Relaxed structures: Ba2AuO2I

Films of Ba2AuO2I with (11-20) faces were cut to different thicknesses. Each has the bulk's composition, and bare surfaces. Indices refer to the conventional cell of the ordered crystal (R-3m). The in-plane lattice was held at the bulk's, and all atoms relaxed.

Ba2AuO2I (R-3m), relaxed in HSE06 (our DFT code):
{"group": "R-3m", "cell": {"a": 4.36, "c": 31.517}, "sites": [["Au", "3a", 0, 0, 0], ["Ba", "6c", 0, 0, 0.2508], ["I", "3b", 0, 0, 0.5], ["O", "6c", 0, 0, 0.0634]]}

Ba2AuO2I (R-3m), relaxed in BEEF-vdW (VASP):
{"group": "R-3m", "cell": {"a": 4.424, "c": 31.929}, "sites": [["Au", "3a", 0, 0, 0], ["Ba", "6c", 0, 0, 0.2508], ["I", "3b", 0, 0, 0.5], ["O", "6c", 0, 0, 0.064]]}

The (11-20) surface of Ba2AuO2I (R-3m), 4.3 Å film, relaxed in HSE06 (our DFT code):
12
Lattice="10.8032 0.0356 0 -1.7842 7.3387 0 0 0 15.1638" pbc="T T F"
I 5.402 0.018 6.147
Ba 2.376 2.021 6.619
Ba 6.643 5.354 6.619
O 7.946 3.419 7.02
Au -0.892 3.669 7.022
O 1.073 3.955 7.02
Au 0 0 8.142
O 1.966 0.286 8.144
O 7.053 7.089 8.144
Ba 7.535 1.684 8.544
Ba 1.484 5.69 8.544
I 4.509 3.687 9.017

The (11-20) surface of Ba2AuO2I (R-3m), 4.3 Å film, relaxed in PBEsol (our DFT code):
12
Lattice="10.5768 0 0 -1.7708 7.2836 0 0 0 15.1638" pbc="T T F"
I 5.288 0 6.253
Ba 2.317 1.975 6.587
Ba 6.489 5.308 6.587
O 7.737 3.34 6.982
Au -0.885 3.642 7.015
O 1.069 3.943 6.982
Au 0 0 8.149
O 1.955 0.302 8.182
O 6.851 6.982 8.182
Ba 7.374 1.667 8.576
Ba 1.432 5.617 8.576
I 4.403 3.642 8.911

The (11-20) surface of Ba2AuO2I (R-3m), 4.3 Å film, relaxed in r2SCAN (our DFT code):
12
Lattice="10.7155 0.002 0 -1.7926 7.3736 0 0 0 15.1638" pbc="T T F"
I 5.358 0.001 6.179
Ba 2.336 2.016 6.583
Ba 6.587 5.359 6.583
O 7.853 3.385 7.002
Au -0.896 3.687 7.023
O 1.07 3.991 7.002
Au 0 0 8.141
O 1.966 0.304 8.161
O 6.956 7.071 8.161
Ba 7.484 1.673 8.581
Ba 1.439 5.703 8.581
I 4.461 3.688 8.985

The (11-20) surface of Ba2AuO2I (R-3m), 4.3 Å film, relaxed in BEEF-vdW (VASP):
12
Lattice="10.9447 0.0321 0 -1.8103 7.4461 0 0 0 15.1638" pbc="T T F"
I 5.472 0.016 6.091
Ba 2.408 2.063 6.606
Ba 6.727 5.415 6.606
O 8.036 3.441 7.006
Au -0.905 3.723 7.001
O 1.098 4.037 7.006
Au 0 0 8.163
O 2.003 0.314 8.158
O 7.131 7.164 8.158
Ba 7.632 1.692 8.558
Ba 1.502 5.786 8.558
I 4.567 3.739 9.073

The (11-20) surface of Ba2AuO2I (R-3m), 6.5 Å film, relaxed in HSE06 (our DFT code):
18
Lattice="10.8032 0.0356 0 -1.7842 7.3387 0 0 0 17.3277" pbc="T T F"
I 5.402 0.018 6.103
Ba 2.236 1.857 6.567
Ba 6.783 5.517 6.567
O 7.925 3.535 6.835
Au -0.892 3.669 6.805
O 1.094 3.839 6.835
Au 0 0 8.664
O 1.924 0.544 8.664
Ba 7.598 1.869 8.664
I 4.509 3.687 8.664
Ba 1.421 5.505 8.664
O 7.095 6.83 8.664
O 7.925 3.535 10.492
Au -0.892 3.669 10.523
O 1.094 3.839 10.492
Ba 2.236 1.857 10.76
Ba 6.783 5.517 10.76
I 5.402 0.018 11.225

The (11-20) surface of Ba2AuO2I (R-3m), 6.5 Å film, relaxed in PBEsol (our DFT code):
18
Lattice="10.5768 0 0 -1.7708 7.2836 0 0 0 17.3277" pbc="T T F"
I 5.288 0 6.182
Ba 2.19 1.841 6.57
Ba 6.616 5.443 6.57
O 7.716 3.442 6.844
O 1.09 3.841 6.844
Au -0.885 3.642 6.861
Au 0 0 8.664
O 1.909 0.565 8.664
Ba 7.414 1.791 8.664
I 4.403 3.642 8.664
Ba 1.392 5.492 8.664
O 6.897 6.719 8.664
O 7.716 3.442 10.483
Au -0.885 3.642 10.466
O 1.09 3.841 10.483
Ba 2.19 1.841 10.758
Ba 6.616 5.443 10.758
I 5.288 0 11.146

The (11-20) surface of Ba2AuO2I (R-3m), 6.5 Å film, relaxed in r2SCAN (our DFT code):
18
Lattice="10.7155 0.002 0 -1.7926 7.3736 0 0 0 17.3277" pbc="T T F"
I 5.358 0.001 6.115
Ba 2.196 1.87 6.548
Ba 6.727 5.505 6.548
O 7.832 3.491 6.838
Au -0.896 3.687 6.835
O 1.091 3.885 6.838
Au 0 0 8.664
O 1.92 0.571 8.664
Ba 7.521 1.813 8.664
I 4.461 3.688 8.664
Ba 1.402 5.562 8.664
O 7.003 6.805 8.664
O 7.832 3.491 10.49
Au -0.896 3.687 10.493
O 1.091 3.885 10.49
Ba 2.196 1.87 10.779
Ba 6.727 5.505 10.779
I 5.358 0.001 11.212

The (11-20) surface of Ba2AuO2I (R-3m), 6.5 Å film, relaxed in BEEF-vdW (VASP):
18
Lattice="10.9447 0.0321 0 -1.8103 7.4461 0 0 0 17.3277" pbc="T T F"
I 5.472 0.016 6.038
Ba 2.259 1.885 6.528
Ba 6.876 5.593 6.528
O 8.012 3.575 6.804
Au -0.905 3.723 6.759
O 1.122 3.903 6.804
Au 0 0 8.664
O 1.963 0.562 8.664
Ba 7.694 1.892 8.664
I 4.567 3.739 8.664
Ba 1.44 5.587 8.664
O 7.171 6.916 8.664
O 8.012 3.575 10.524
O 1.122 3.903 10.524
Au -0.905 3.723 10.568
Ba 2.259 1.885 10.8
Ba 6.876 5.593 10.8
I 5.472 0.016 11.29

The (11-20) surface of Ba2AuO2I (R-3m), 8.7 Å film, relaxed in HSE06 (our DFT code):
24
Lattice="10.8032 0.0356 0 -1.7842 7.3387 0 0 0 19.4915" pbc="T T F"
I 5.402 0.018 6.095
Ba 2.252 1.835 6.561
Ba 6.767 5.539 6.561
O 7.931 3.558 6.932
Au -0.892 3.669 6.898
O 1.088 3.817 6.932
Au 0 0 8.578
O 1.936 0.518 8.599
I 4.509 3.687 8.551
O 7.083 6.856 8.599
Ba 7.646 1.837 8.657
Ba 1.373 5.538 8.657
Ba 2.265 1.868 10.835
Ba 6.754 5.506 10.835
I 5.402 0.018 10.941
O 7.975 3.187 10.893
Au -0.892 3.669 10.913
O 1.044 4.187 10.893
Au 0 0 12.594
O 1.98 0.147 12.559
O 7.039 7.227 12.559
Ba 7.659 1.87 12.93
Ba 1.36 5.504 12.93
I 4.509 3.687 13.397

The (11-20) surface of Ba2AuO2I (R-3m), 8.7 Å film, relaxed in PBEsol (our DFT code):
24
Lattice="10.5768 0 0 -1.7708 7.2836 0 0 0 19.4915" pbc="T T F"
I 5.288 0 6.222
Ba 2.19 1.804 6.563
Ba 6.616 5.48 6.563
O 7.72 3.475 6.952
Au -0.885 3.642 6.957
O 1.086 3.809 6.952
I 4.403 3.642 8.53
Au 0 0 8.595
O 1.922 0.534 8.612
O 6.884 6.75 8.612
Ba 7.458 1.77 8.679
Ba 1.348 5.514 8.679
Ba 2.233 1.872 10.813
Ba 6.573 5.411 10.813
O 7.769 3.108 10.88
Au -0.885 3.642 10.896
O 1.037 4.176 10.88
I 5.288 0 10.962
Au 0 0 12.535
O 1.971 0.167 12.54
O 6.835 7.117 12.54
Ba 7.502 1.838 12.929
Ba 1.304 5.446 12.929
I 4.403 3.642 13.269

The (11-20) surface of Ba2AuO2I (R-3m), 8.7 Å film, relaxed in r2SCAN (our DFT code):
24
Lattice="10.7155 0.002 0 -1.7926 7.3736 0 0 0 19.4915" pbc="T T F"
I 5.358 0.001 6.12
Ba 2.202 1.832 6.53
Ba 6.721 5.543 6.53
O 7.836 3.53 6.944
Au -0.896 3.687 6.931
O 1.087 3.846 6.944
I 4.461 3.688 8.528
Au 0 0 8.582
O 1.933 0.541 8.597
O 6.99 6.835 8.597
Ba 7.573 1.792 8.67
Ba 1.35 5.584 8.67
Ba 2.246 1.897 10.822
Ba 6.677 5.479 10.822
O 7.886 3.148 10.895
Au -0.896 3.687 10.91
O 1.037 4.227 10.895
I 5.358 0.001 10.963
O 1.983 0.159 12.548
O 6.94 7.217 12.548
Au 0 0 12.56
Ba 7.618 1.856 12.962
Ba 1.305 5.519 12.962
I 4.461 3.688 13.372

The (11-20) surface of Ba2AuO2I (R-3m), 8.7 Å film, relaxed in BEEF-vdW (VASP):
24
Lattice="10.9447 0.0321 0 -1.8103 7.4461 0 0 0 19.4915" pbc="T T F"
I 5.472 0.016 6.006
Ba 2.277 1.866 6.503
Ba 6.857 5.612 6.503
Au -0.905 3.723 6.834
O 8.019 3.594 6.881
O 1.116 3.884 6.881
I 4.567 3.739 8.538
Au 0 0 8.556
O 1.975 0.54 8.58
Ba 7.747 1.856 8.636
Ba 1.387 5.622 8.636
O 7.159 6.938 8.58
Ba 2.293 1.899 10.856
O 8.064 3.215 10.912
Au -0.905 3.723 10.936
O 1.07 4.263 10.912
Ba 6.842 5.579 10.856
I 5.472 0.016 10.953
O 2.021 0.161 12.61
O 7.114 7.318 12.61
Au 0 0 12.658
Ba 7.763 1.889 12.988
Ba 1.372 5.589 12.988
I 4.567 3.739 13.485

The (11-20) surface of Ba2AuO2I (R-3m), 10.8 Å film, relaxed in HSE06 (our DFT code):
30
Lattice="10.8032 0.0356 0 -1.7842 7.3387 0 0 0 21.6554" pbc="T T F"
I 5.402 0.018 6.028
Ba 2.28 1.823 6.568
Ba 6.739 5.552 6.568
O 7.927 3.591 6.901
Au -0.892 3.669 6.863
O 1.092 3.784 6.901
Au 0 0 8.612
O 1.931 0.514 8.632
Ba 7.633 1.86 8.635
I 4.509 3.687 8.58
Ba 1.386 5.515 8.635
O 7.088 6.86 8.632
I 5.402 0.018 10.828
Ba 2.155 1.884 10.828
O 7.97 3.191 10.828
Au -0.892 3.669 10.828
O 1.049 4.183 10.828
Ba 6.864 5.491 10.828
Au 0 0 13.043
O 1.931 0.514 13.023
Ba 7.633 1.86 13.02
Ba 1.386 5.515 13.02
O 7.088 6.86 13.023
I 4.509 3.687 13.075
O 7.927 3.591 14.754
Au -0.892 3.669 14.792
O 1.092 3.784 14.754
Ba 2.28 1.823 15.087
Ba 6.739 5.552 15.087
I 5.402 0.018 15.627

The (11-20) surface of Ba2AuO2I (R-3m), 10.8 Å film, relaxed in PBEsol (our DFT code):
30
Lattice="10.5768 0 0 -1.7708 7.2836 0 0 0 21.6554" pbc="T T F"
I 5.288 0 6.169
Ba 2.228 1.793 6.582
Ba 6.578 5.491 6.582
O 7.717 3.506 6.909
Au -0.885 3.642 6.909
O 1.089 3.777 6.909
Au 0 0 8.63
I 4.403 3.642 8.6
O 1.919 0.528 8.651
Ba 7.458 1.8 8.655
Ba 1.348 5.484 8.655
O 6.887 6.756 8.651
I 5.288 0 10.828
Ba 2.124 1.879 10.828
O 7.762 3.116 10.828
Au -0.885 3.642 10.828
O 1.044 4.168 10.828
Ba 6.682 5.405 10.828
Au 0 0 13.025
O 1.919 0.528 13.004
Ba 7.458 1.8 13
Ba 1.348 5.484 13
O 6.887 6.756 13.004
I 4.403 3.642 13.056
O 7.717 3.506 14.746
Au -0.885 3.642 14.746
O 1.089 3.777 14.746
Ba 2.228 1.793 15.074
Ba 6.578 5.491 15.074
I 5.288 0 15.487

The (11-20) surface of Ba2AuO2I (R-3m), 10.8 Å film, relaxed in r2SCAN (our DFT code):
30
Lattice="10.7155 0.002 0 -1.7926 7.3736 0 0 0 21.6554" pbc="T T F"
I 5.358 0.001 6.055
Ba 2.238 1.816 6.537
Ba 6.685 5.559 6.537
O 7.833 3.564 6.888
Au -0.896 3.687 6.87
O 1.09 3.812 6.888
Au 0 0 8.611
O 1.93 0.531 8.628
Ba 7.568 1.825 8.631
I 4.461 3.688 8.572
Ba 1.355 5.551 8.631
O 6.992 6.844 8.628
I 5.358 0.001 10.828
Ba 2.13 1.903 10.828
O 7.88 3.155 10.828
Au -0.896 3.687 10.828
O 1.043 4.221 10.828
Ba 6.793 5.472 10.828
Au 0 0 13.045
O 1.93 0.531 13.027
Ba 7.568 1.825 13.024
Ba 1.355 5.551 13.024
O 6.992 6.844 13.027
I 4.461 3.688 13.083
O 7.833 3.564 14.767
Au -0.896 3.687 14.786
O 1.09 3.812 14.767
Ba 2.238 1.816 15.119
Ba 6.685 5.559 15.119
I 5.358 0.001 15.6

The (11-20) surface of Ba2AuO2I (R-3m), 10.8 Å film, relaxed in BEEF-vdW (VASP):
30
Lattice="10.9447 0.0321 0 -1.8103 7.4461 0 0 0 21.6554" pbc="T T F"
I 5.472 0.016 5.925
Ba 2.304 1.853 6.492
Ba 6.831 5.625 6.492
O 8.015 3.627 6.834
Au -0.905 3.723 6.783
O 1.12 3.851 6.834
I 4.567 3.739 8.546
Au 0 0 8.573
O 1.971 0.536 8.596
Ba 7.732 1.879 8.597
Ba 1.402 5.599 8.597
O 7.164 6.943 8.596
I 5.472 0.016 10.828
Ba 2.181 1.917 10.828
O 8.057 3.223 10.828
Au -0.905 3.723 10.828
O 1.077 4.256 10.828
Ba 6.953 5.561 10.828
Au 0 0 13.083
O 1.971 0.536 13.06
Ba 7.732 1.879 13.058
I 4.567 3.739 13.109
Ba 1.402 5.599 13.058
O 7.164 6.943 13.06
O 8.015 3.627 14.822
O 1.12 3.851 14.822
Au -0.905 3.723 14.873
Ba 2.304 1.853 15.163
Ba 6.831 5.625 15.163
I 5.472 0.016 15.731
